Relaxed structures from a DFT study of Si2H6 adsorbed on Mo(110) precovered with 7.1 F per nm²

They can include metastable forms and reference structures, such as a clean host or a free molecule. Learned potentials proposed many of the starting structures, and made any amorphous part.

A slab (F8H6Mo64Si2), relaxed in rev-vdW-DF2 with the first 32 atoms held:
80
Lattice="10.9074 0 0 -3.6358 10.2836 0 0 0 25" pbc="T T F"
Mo 0 0 6
Mo 2.727 0 6
Mo 5.454 0 6
Mo 8.181 0 6
Mo -0.909 2.571 6
Mo 1.818 2.571 6
Mo 4.545 2.571 6
Mo 7.272 2.571 6
Mo -1.818 5.142 6
Mo 0.909 5.142 6
Mo 3.636 5.142 6
Mo 6.363 5.142 6
Mo -2.727 7.713 6
Mo 0 7.713 6
Mo 2.727 7.713 6
Mo 5.454 7.713 6
Mo 0.909 1.285 8.226
Mo 3.636 1.285 8.226
Mo 6.363 1.285 8.226
Mo 9.089 1.285 8.226
Mo 0 3.856 8.226
Mo 2.727 3.856 8.226
Mo 5.454 3.856 8.226
Mo 8.181 3.856 8.226
Mo -0.909 6.427 8.226
Mo 1.818 6.427 8.226
Mo 4.545 6.427 8.226
Mo 7.272 6.427 8.226
Mo -1.818 8.998 8.226
Mo 0.909 8.998 8.226
Mo 3.636 8.998 8.226
Mo 6.363 8.998 8.226
Mo 8.191 0.013 10.419
Mo 7.286 2.563 10.428
Mo 0.902 5.127 10.417
Mo 2.746 7.699 10.419
Mo 5.458 7.718 10.447
Mo -0.901 2.561 10.518
Mo 1.826 2.557 10.498
Mo 4.556 2.554 10.481
Mo -1.806 5.128 10.484
Mo 3.631 5.128 10.472
Mo 6.361 5.136 10.453
Mo -2.714 7.695 10.507
Mo 0.014 7.697 10.492
Mo -3.629 10.276 10.494
Mo -0.892 10.27 10.454
Mo 1.826 10.28 10.471
Mo 6.461 1.195 12.641
Mo 5.569 3.773 12.604
Mo 0.074 3.896 12.648
Mo 2.704 3.876 12.607
Mo 1.867 6.379 12.624
Mo 7.269 6.466 12.631
Mo 3.72 8.948 12.6
Mo 0.935 9.01 12.622
Mo 6.366 9.017 12.623
Mo 1.109 1.147 12.696
Mo 3.677 1.276 12.663
Mo 8.99 1.298 12.656
Mo 8.1 3.874 12.652
Mo -0.758 6.31 12.681
Mo 4.606 6.385 12.693
Mo -1.763 9.013 12.652
F 10.3 0.443 14.096
F 1.165 2.849 14.15
F 3.972 3.034 14.084
F 9.41 2.997 14.064
H 5.534 5.485 14.086
F 8.521 5.582 14.126
F -0.583 8.096 14.146
F 7.584 8.144 14.114
F 4.959 0.521 14.182
H 1.721 6.347 14.446
H 3.812 9.088 14.42
Si 2.862 7.65 14.614
Si 4.674 6.252 15.338
H 2.18 8.17 15.845
H 4.225 5.04 16.085
H 5.786 6.937 16.061

A slab (F8H6Mo64Si2), relaxed in rev-vdW-DF2 with the first 32 atoms held:
80
Lattice="10.9074 0 0 -3.6358 10.2836 0 0 0 25" pbc="T T F"
Mo 0 0 6
Mo 2.727 0 6
Mo 5.454 0 6
Mo 8.181 0 6
Mo -0.909 2.571 6
Mo 1.818 2.571 6
Mo 4.545 2.571 6
Mo 7.272 2.571 6
Mo -1.818 5.142 6
Mo 0.909 5.142 6
Mo 3.636 5.142 6
Mo 6.363 5.142 6
Mo -2.727 7.713 6
Mo 0 7.713 6
Mo 2.727 7.713 6
Mo 5.454 7.713 6
Mo 0.909 1.285 8.226
Mo 3.636 1.285 8.226
Mo 6.363 1.285 8.226
Mo 9.089 1.285 8.226
Mo 0 3.856 8.226
Mo 2.727 3.856 8.226
Mo 5.454 3.856 8.226
Mo 8.181 3.856 8.226
Mo -0.909 6.427 8.226
Mo 1.818 6.427 8.226
Mo 4.545 6.427 8.226
Mo 7.272 6.427 8.226
Mo -1.818 8.998 8.226
Mo 0.909 8.998 8.226
Mo 3.636 8.998 8.226
Mo 6.363 8.998 8.226
Mo 8.186 0.012 10.413
Mo 7.267 2.561 10.446
Mo 0.903 5.133 10.412
Mo 6.349 5.154 10.445
Mo 2.751 7.694 10.434
Mo -0.894 10.271 10.444
Mo 1.84 10.267 10.45
Mo -0.891 2.561 10.501
Mo 1.829 2.564 10.496
Mo 4.564 2.561 10.487
Mo 3.644 5.129 10.478
Mo 9.094 5.125 10.482
Mo -2.713 7.7 10.507
Mo 0.013 7.692 10.493
Mo 5.45 7.728 10.463
Mo -3.619 10.272 10.494
Mo 3.725 1.211 12.606
Mo 9.067 1.294 12.615
Mo 0.067 3.885 12.638
Mo 2.667 3.858 12.611
Mo 8.124 3.913 12.575
Mo 1.875 6.363 12.628
Mo 7.274 6.465 12.62
Mo 0.894 9.044 12.621
Mo 3.653 9.025 12.632
Mo 6.345 9.023 12.613
Mo 1.073 1.121 12.701
Mo 6.494 1.239 12.684
Mo 5.523 3.764 12.669
Mo -0.731 6.335 12.69
Mo 4.614 6.359 12.703
Mo -1.766 9.017 12.683
F 9.388 3.015 14.023
F 10.332 0.486 14.116
F 1.168 2.845 14.132
F 3.833 2.881 14.071
H 5.593 5.472 14.066
F 8.537 5.615 14.11
F 7.588 8.169 14.103
F -0.59 8.066 14.174
F 6.311 2.508 14.325
H 1.701 6.393 14.45
H 3.914 9.056 14.435
Si 2.875 7.659 14.6
Si 4.684 6.205 15.315
H 2.289 8.121 15.902
H 4.208 4.996 16.049
H 5.759 6.895 16.089

A slab (F8H6Mo64Si2), relaxed in rev-vdW-DF2 with the first 32 atoms held:
80
Lattice="10.9074 0 0 -3.6358 10.2836 0 0 0 25" pbc="T T F"
Mo 0 0 6
Mo 2.727 0 6
Mo 5.454 0 6
Mo 8.181 0 6
Mo -0.909 2.571 6
Mo 1.818 2.571 6
Mo 4.545 2.571 6
Mo 7.272 2.571 6
Mo -1.818 5.142 6
Mo 0.909 5.142 6
Mo 3.636 5.142 6
Mo 6.363 5.142 6
Mo -2.727 7.713 6
Mo 0 7.713 6
Mo 2.727 7.713 6
Mo 5.454 7.713 6
Mo 0.909 1.285 8.226
Mo 3.636 1.285 8.226
Mo 6.363 1.285 8.226
Mo 9.089 1.285 8.226
Mo 0 3.856 8.226
Mo 2.727 3.856 8.226
Mo 5.454 3.856 8.226
Mo 8.181 3.856 8.226
Mo -0.909 6.427 8.226
Mo 1.818 6.427 8.226
Mo 4.545 6.427 8.226
Mo 7.272 6.427 8.226
Mo -1.818 8.998 8.226
Mo 0.909 8.998 8.226
Mo 3.636 8.998 8.226
Mo 6.363 8.998 8.226
Mo 8.206 0.003 10.434
Mo -0.9 2.554 10.444
Mo 0.886 5.117 10.414
Mo 3.625 5.129 10.436
Mo 2.739 7.697 10.415
Mo 5.444 7.708 10.415
Mo 0.048 0.018 10.458
Mo 4.551 2.545 10.511
Mo 1.842 2.563 10.507
Mo 7.266 2.557 10.492
Mo 6.353 5.128 10.521
Mo 9.059 5.138 10.457
Mo -2.716 7.698 10.454
Mo -0.015 7.708 10.462
Mo -0.903 10.277 10.49
Mo 1.834 10.271 10.498
Mo 9.068 1.359 12.624
Mo -0.095 3.947 12.577
Mo 2.747 3.881 12.618
Mo 1.855 6.424 12.594
Mo 7.233 6.398 12.639
Mo -0.825 6.508 12.631
Mo 1.024 9.009 12.621
Mo 3.738 9.013 12.65
Mo 6.438 8.962 12.559
Mo 0.867 1.21 12.72
Mo 3.646 1.17 12.673
Mo 6.552 1.269 12.734
Mo 5.384 3.854 12.68
Mo 8.348 3.876 12.691
Mo -1.801 8.977 12.702
Mo 4.545 6.346 12.768
H 0.464 5.574 13.704
F 1.202 3.107 14.013
F 3.769 2.815 14.123
H 5.022 5.185 14.069
F 2.096 0.332 14.211
F 4.843 0.303 14.167
F 6.389 2.792 14.214
F 10.315 1.232 14.291
F 7.836 5.166 14.272
F -1.317 7.718 14.313
H 6.631 9.072 14.384
H 3.294 9.343 14.386
Si 2.828 7.587 14.512
Si 5.587 7.758 14.513
H 2.742 7.678 16.002
H 5.662 7.689 16.001

A slab (F8H6Mo64Si2), relaxed in rev-vdW-DF2 with the first 32 atoms held:
80
Lattice="10.9074 0 0 -3.6358 10.2836 0 0 0 25" pbc="T T F"
Mo 0 0 6
Mo 2.727 0 6
Mo 5.454 0 6
Mo 8.181 0 6
Mo -0.909 2.571 6
Mo 1.818 2.571 6
Mo 4.545 2.571 6
Mo 7.272 2.571 6
Mo -1.818 5.142 6
Mo 0.909 5.142 6
Mo 3.636 5.142 6
Mo 6.363 5.142 6
Mo -2.727 7.713 6
Mo 0 7.713 6
Mo 2.727 7.713 6
Mo 5.454 7.713 6
Mo 0.909 1.285 8.226
Mo 3.636 1.285 8.226
Mo 6.363 1.285 8.226
Mo 9.089 1.285 8.226
Mo 0 3.856 8.226
Mo 2.727 3.856 8.226
Mo 5.454 3.856 8.226
Mo 8.181 3.856 8.226
Mo -0.909 6.427 8.226
Mo 1.818 6.427 8.226
Mo 4.545 6.427 8.226
Mo 7.272 6.427 8.226
Mo -1.818 8.998 8.226
Mo 0.909 8.998 8.226
Mo 3.636 8.998 8.226
Mo 6.363 8.998 8.226
Mo 0.002 -0.001 10.471
Mo 5.459 -0.001 10.466
Mo 8.175 0 10.467
Mo 1.811 2.571 10.478
Mo 4.544 2.572 10.458
Mo 7.273 2.569 10.461
Mo 9.987 2.57 10.473
Mo -1.801 5.131 10.47
Mo 0.895 5.139 10.472
Mo 3.631 5.142 10.469
Mo 6.361 5.148 10.455
Mo -2.725 7.718 10.462
Mo 0.021 7.7 10.473
Mo 2.72 7.712 10.474
Mo 5.46 7.714 10.465
Mo -0.905 10.282 10.469
Mo 0.739 1.265 12.643
Mo 6.322 1.446 12.64
Mo 2.619 3.837 12.57
Mo 8.124 4.016 12.621
Mo 4.426 6.423 12.6
Mo -0.959 6.579 12.625
Mo 3.677 8.847 12.646
Mo 6.195 8.991 12.649
Mo 0.885 9.15 12.646
Mo 9.114 1.111 12.661
Mo 3.808 1.311 12.654
Mo 5.621 3.885 12.651
Mo 1.842 6.271 12.719
Mo 7.441 6.46 12.652
Mo -1.633 9.021 12.657
Mo 0.017 3.67 12.751
F 1.408 0.038 14.231
F 7.703 1.259 14.233
F 3.263 2.643 14.228
F 5.061 5.172 14.223
F 6.861 7.748 14.231
F 2.276 8.961 14.241
F 9.373 3.784 14.255
F 0.266 6.259 14.275
H 0.86 3.174 14.546
H 2.816 6.176 14.507
Si 2.429 5.702 15.945
Si 1.099 3.758 15.973
H -0.242 4.043 16.551
H 3.753 5.487 16.592
H 1.717 6.856 16.56
H 1.757 2.626 16.683

A slab (F8H6Mo64Si2), relaxed in rev-vdW-DF2 with the first 32 atoms held:
80
Lattice="10.9074 0 0 -3.6358 10.2836 0 0 0 25" pbc="T T F"
Mo 0 0 6
Mo 2.727 0 6
Mo 5.454 0 6
Mo 8.181 0 6
Mo -0.909 2.571 6
Mo 1.818 2.571 6
Mo 4.545 2.571 6
Mo 7.272 2.571 6
Mo -1.818 5.142 6
Mo 0.909 5.142 6
Mo 3.636 5.142 6
Mo 6.363 5.142 6
Mo -2.727 7.713 6
Mo 0 7.713 6
Mo 2.727 7.713 6
Mo 5.454 7.713 6
Mo 0.909 1.285 8.226
Mo 3.636 1.285 8.226
Mo 6.363 1.285 8.226
Mo 9.089 1.285 8.226
Mo 0 3.856 8.226
Mo 2.727 3.856 8.226
Mo 5.454 3.856 8.226
Mo 8.181 3.856 8.226
Mo -0.909 6.427 8.226
Mo 1.818 6.427 8.226
Mo 4.545 6.427 8.226
Mo 7.272 6.427 8.226
Mo -1.818 8.998 8.226
Mo 0.909 8.998 8.226
Mo 3.636 8.998 8.226
Mo 6.363 8.998 8.226
Mo 0.018 0.009 10.408
Mo 7.266 2.554 10.437
Mo 0.896 5.132 10.411
Mo 2.752 7.69 10.431
Mo 5.434 7.71 10.443
Mo 4.557 10.281 10.427
Mo -0.899 2.569 10.492
Mo 1.82 2.565 10.465
Mo 4.558 2.561 10.508
Mo -1.804 5.122 10.5
Mo 3.651 5.121 10.511
Mo 6.346 5.168 10.482
Mo -2.721 7.696 10.493
Mo 0.011 7.685 10.481
Mo -0.908 10.255 10.464
Mo 1.803 10.262 10.478
Mo 2.663 3.862 12.541
Mo 1.021 1.184 12.643
Mo 6.473 1.318 12.644
Mo 9.088 1.29 12.57
Mo 8.113 3.938 12.62
Mo 1.827 6.442 12.614
Mo 7.254 6.489 12.578
Mo -1.886 9.034 12.61
Mo 6.431 9.025 12.63
Mo 3.596 9.077 12.581
Mo 3.599 1.254 12.672
Mo 0.109 3.822 12.673
Mo -0.769 6.374 12.68
Mo 1.005 9.046 12.678
Mo 5.639 3.846 12.79
Mo 4.564 6.463 12.889
F 3.648 2.874 14.097
F 9.261 2.923 14.066
F 8.47 5.609 14.099
F -0.915 8 14.152
F 4.279 0.061 14.289
F 0.831 2.51 14.257
F 6.197 2.403 14.354
F 5.276 5.056 14.403
H 1.281 6.588 14.377
H 3.711 9.385 14.422
H 6.177 9.547 14.365
Si 5.02 8.29 14.584
Si 2.878 6.523 14.935
H 2.927 5.309 15.811
H 2.7 7.689 15.862
H 5.137 8.318 16.07

A slab (F8H6Mo64Si2), relaxed in rev-vdW-DF2 with the first 32 atoms held:
80
Lattice="10.9074 0 0 -3.6358 10.2836 0 0 0 27.5" pbc="T T F"
Mo 0 0 6
Mo 2.727 0 6
Mo 5.454 0 6
Mo 8.181 0 6
Mo -0.909 2.571 6
Mo 1.818 2.571 6
Mo 4.545 2.571 6
Mo 7.272 2.571 6
Mo -1.818 5.142 6
Mo 0.909 5.142 6
Mo 3.636 5.142 6
Mo 6.363 5.142 6
Mo -2.727 7.713 6
Mo 0 7.713 6
Mo 2.727 7.713 6
Mo 5.454 7.713 6
Mo 0.909 1.285 8.226
Mo 3.636 1.285 8.226
Mo 6.363 1.285 8.226
Mo 9.089 1.285 8.226
Mo 0 3.856 8.226
Mo 2.727 3.856 8.226
Mo 5.454 3.856 8.226
Mo 8.181 3.856 8.226
Mo -0.909 6.427 8.226
Mo 1.818 6.427 8.226
Mo 4.545 6.427 8.226
Mo 7.272 6.427 8.226
Mo -1.818 8.998 8.226
Mo 0.909 8.998 8.226
Mo 3.636 8.998 8.226
Mo 6.363 8.998 8.226
Mo 2.726 0.006 10.473
Mo 5.46 -0.001 10.473
Mo 8.174 0.001 10.472
Mo 1.821 2.565 10.471
Mo 4.543 2.577 10.472
Mo 7.279 2.57 10.472
Mo 9.992 2.571 10.471
Mo -1.811 5.141 10.471
Mo 0.903 5.142 10.472
Mo 3.639 5.136 10.471
Mo 6.361 5.148 10.471
Mo -2.729 7.719 10.472
Mo 0.007 7.712 10.473
Mo 2.72 7.714 10.473
Mo 5.457 7.707 10.471
Mo -3.633 10.278 10.471
Mo 9.127 1.114 12.655
Mo 0.733 1.263 12.656
Mo 3.81 1.307 12.657
Mo 6.324 1.458 12.658
Mo 0.038 3.684 12.655
Mo 2.552 3.834 12.658
Mo 5.628 3.877 12.654
Mo 8.143 4.027 12.655
Mo 1.857 6.255 12.655
Mo 4.37 6.405 12.657
Mo 7.446 6.448 12.653
Mo -0.946 6.598 12.656
Mo 3.676 8.826 12.654
Mo -1.645 9.017 12.654
Mo 6.187 8.976 12.657
Mo 0.87 9.172 12.665
F 7.722 1.273 14.226
F 3.183 2.573 14.228
F 9.541 3.85 14.223
F 5.006 5.148 14.224
F 0.455 6.429 14.225
F 6.823 7.718 14.223
F 2.283 8.996 14.228
F -2.287 10.28 14.221
H 0.028 9.741 15.792
H 6 1.897 17.101
Si 0.174 9.885 17.279
H 3.357 9.978 17.321
H 2.685 0.453 17.77
Si 5.88 0.575 17.788
H 0.052 8.528 17.89
H 6.015 0.784 19.26

A slab (F8H6Mo64Si2), relaxed in rev-vdW-DF2 with the first 32 atoms held:
80
Lattice="10.9074 0 0 -3.6358 10.2836 0 0 0 27.5" pbc="T T F"
Mo 0 0 6
Mo 2.727 0 6
Mo 5.454 0 6
Mo 8.181 0 6
Mo -0.909 2.571 6
Mo 1.818 2.571 6
Mo 4.545 2.571 6
Mo 7.272 2.571 6
Mo -1.818 5.142 6
Mo 0.909 5.142 6
Mo 3.636 5.142 6
Mo 6.363 5.142 6
Mo -2.727 7.713 6
Mo 0 7.713 6
Mo 2.727 7.713 6
Mo 5.454 7.713 6
Mo 0.909 1.285 8.226
Mo 3.636 1.285 8.226
Mo 6.363 1.285 8.226
Mo 9.089 1.285 8.226
Mo 0 3.856 8.226
Mo 2.727 3.856 8.226
Mo 5.454 3.856 8.226
Mo 8.181 3.856 8.226
Mo -0.909 6.427 8.226
Mo 1.818 6.427 8.226
Mo 4.545 6.427 8.226
Mo 7.272 6.427 8.226
Mo -1.818 8.998 8.226
Mo 0.909 8.998 8.226
Mo 3.636 8.998 8.226
Mo 6.363 8.998 8.226
Mo 2.729 0.009 10.469
Mo 5.463 0.003 10.468
Mo 1.821 2.561 10.468
Mo 4.547 2.581 10.469
Mo 7.282 2.574 10.468
Mo 9.991 2.568 10.468
Mo -1.809 5.145 10.47
Mo 0.902 5.138 10.469
Mo 3.638 5.132 10.468
Mo 6.364 5.153 10.469
Mo -2.724 7.722 10.47
Mo 0.009 7.715 10.47
Mo 2.718 7.71 10.47
Mo 5.455 7.704 10.468
Mo -3.633 10.275 10.468
Mo 4.536 10.281 10.468
Mo 0.045 3.684 12.649
Mo 5.629 3.872 12.65
Mo 6.189 8.981 12.648
Mo 9.134 1.113 12.651
Mo 0.738 1.267 12.652
Mo 3.812 1.304 12.651
Mo 6.324 1.454 12.651
Mo 2.553 3.836 12.652
Mo 8.139 4.028 12.651
Mo 1.862 6.256 12.652
Mo 4.371 6.407 12.652
Mo 7.453 6.449 12.659
Mo -0.945 6.602 12.654
Mo 3.678 8.827 12.651
Mo -1.639 9.02 12.653
Mo 0.871 9.169 12.653
F 1.378 0.012 14.222
F 7.725 1.275 14.218
F 3.198 2.583 14.222
F 9.544 3.84 14.218
F 5.01 5.147 14.22
F 0.453 6.415 14.221
F 6.83 7.738 14.22
F 2.271 8.992 14.22
H 7.647 5.678 15.82
H 7.563 3.413 16.664
Si 7.982 4.808 16.994
H -1.445 4.837 17.18
H 5.425 5.546 18.753
Si 6.906 5.566 18.934
H 7.331 6.962 19.246
H 7.258 4.687 20.088

A slab (F8Mo64), relaxed in rev-vdW-DF2 with the first 32 atoms held:
72
Lattice="10.9074 0 0 -3.6358 10.2836 0 0 0 25" pbc="T T F"
Mo 0 0 6
Mo 2.727 0 6
Mo 5.454 0 6
Mo 8.181 0 6
Mo -0.909 2.571 6
Mo 1.818 2.571 6
Mo 4.545 2.571 6
Mo 7.272 2.571 6
Mo -1.818 5.142 6
Mo 0.909 5.142 6
Mo 3.636 5.142 6
Mo 6.363 5.142 6
Mo -2.727 7.713 6
Mo 0 7.713 6
Mo 2.727 7.713 6
Mo 5.454 7.713 6
Mo 0.909 1.285 8.226
Mo 3.636 1.285 8.226
Mo 6.363 1.285 8.226
Mo 9.089 1.285 8.226
Mo 0 3.856 8.226
Mo 2.727 3.856 8.226
Mo 5.454 3.856 8.226
Mo 8.181 3.856 8.226
Mo -0.909 6.427 8.226
Mo 1.818 6.427 8.226
Mo 4.545 6.427 8.226
Mo 7.272 6.427 8.226
Mo -1.818 8.998 8.226
Mo 0.909 8.998 8.226
Mo 3.636 8.998 8.226
Mo 6.363 8.998 8.226
Mo 0.912 5.146 10.413
Mo 2.735 7.709 10.444
Mo 5.444 7.718 10.435
Mo 4.537 10.277 10.42
Mo 7.265 10.279 10.426
Mo -0.899 2.571 10.478
Mo 1.812 2.566 10.465
Mo 4.562 2.556 10.514
Mo 7.264 2.561 10.457
Mo -1.795 5.125 10.502
Mo 3.667 5.129 10.5
Mo 6.359 5.155 10.457
Mo -2.717 7.696 10.489
Mo 0.015 7.692 10.481
Mo -0.908 10.256 10.479
Mo 1.808 10.27 10.488
Mo 2.651 3.895 12.541
Mo 6.499 1.268 12.647
Mo 9.107 1.261 12.571
Mo 8.094 3.928 12.616
Mo 1.86 6.431 12.585
Mo 7.233 6.519 12.561
Mo -1.932 9.049 12.606
Mo 3.651 8.97 12.565
Mo 6.366 9.02 12.591
Mo 1.014 1.181 12.673
Mo 3.599 1.243 12.654
Mo 0.101 3.844 12.684
Mo -0.719 6.349 12.678
Mo 4.556 6.427 12.675
Mo 1.02 8.988 12.718
Mo 5.62 3.85 12.78
F 9.289 2.943 14.046
F 3.681 2.906 14.063
F 8.516 5.695 14.06
F -0.748 8.095 14.079
F 4.376 0.121 14.265
F 6.225 2.436 14.335
F 0.851 2.519 14.258
F 5.156 5.251 14.314
